Relaxed surfaces of MoTe3O9 (R-3)

Miller indices refer to the conventional cell with roughly a = 9.5 Å, c = 14.1 Å. A slab's termination, or an adsorbate's site, needn't be the most stable one. Unless it was free, the lattice is the bulk crystal's, which may come from another functional.

A (0001) slab (6 Mo, 54 O and 18 Te atoms), relaxed in r2SCAN+rVV10:
78
Lattice="9.4663 0 0 -4.7331 8.198 0 0 0 26.5053" pbc="T T F"
O 3.814 1.443 7.239
O 6.309 2.581 7.239
O 4.076 4.173 7.239
Te -1.042 2.376 7.446
Te 3.196 6.107 7.446
Te -2.154 7.912 7.446
O -0.891 4.209 7.594
O 1.534 5.322 7.594
O -0.643 6.865 7.594
O 0.903 2.013 7.984
O -3.442 6.409 7.984
O 2.538 7.974 7.984
Mo 4.733 2.733 8.076
Mo 0 5.465 8.955
O 2.401 0.262 9.268
O 8.039 1.949 9.268
O 3.759 5.987 9.268
O 5.297 1.289 9.45
O 3.201 2.966 9.45
O 5.701 3.943 9.45
Te 6.857 0.357 9.769
Te 1.614 2.081 9.769
O 0.682 4.056 9.836
O -1.561 5.579 9.836
Te 5.728 5.76 9.769
O 0.879 6.761 9.836
O -0.653 1.416 11.988
O 3.833 6.924 11.988
O -3.18 8.056 11.988
Te -1.553 3.396 12.074
Te 2.569 5.155 12.074
Te -1.016 7.845 12.074
O 3.787 1.486 12.286
O 6.286 2.537 12.286
O 4.126 4.175 12.286
O 1.364 3.589 12.607
O -2.307 5.223 12.607
O 0.943 7.584 12.607
Mo 0 0 12.879
Mo 4.733 2.733 13.626
O -0.943 3.346 13.899
O 2.307 5.708 13.899
O -1.364 7.342 13.899
O 7.913 0.196 14.22
O 0.946 1.247 14.22
O 5.34 6.755 14.22
Te 1.016 3.086 14.431
Te -2.569 5.775 14.431
Te 1.553 7.535 14.431
O 5.386 1.316 14.518
O 3.18 2.875 14.518
O 5.633 4.007 14.518
Te 3.119 0.652 16.737
Te 7.342 2.375 16.737
O -0.879 4.17 16.669
Te 3.738 5.171 16.737
O 1.561 5.352 16.669
O -0.682 6.874 16.669
O -0.564 1.443 17.056
O 3.765 6.988 17.056
O -3.201 7.965 17.056
O 6.161 0.784 17.237
O 2.332 2.471 17.237
O 5.707 4.943 17.237
Mo 0 5.465 17.551
Mo 0 0 18.43
O 3.83 0.72 18.521
O 6.928 2.957 18.521
O 3.442 4.521 18.521
O 0.643 4.066 18.911
O -1.534 5.608 18.911
O 0.891 6.722 18.911
Te 5.775 0.356 19.06
Te 2.154 3.018 19.06
Te 6.27 4.824 19.06
O 7.89 0.151 19.267
O 0.919 1.289 19.267
O 5.39 6.758 19.267
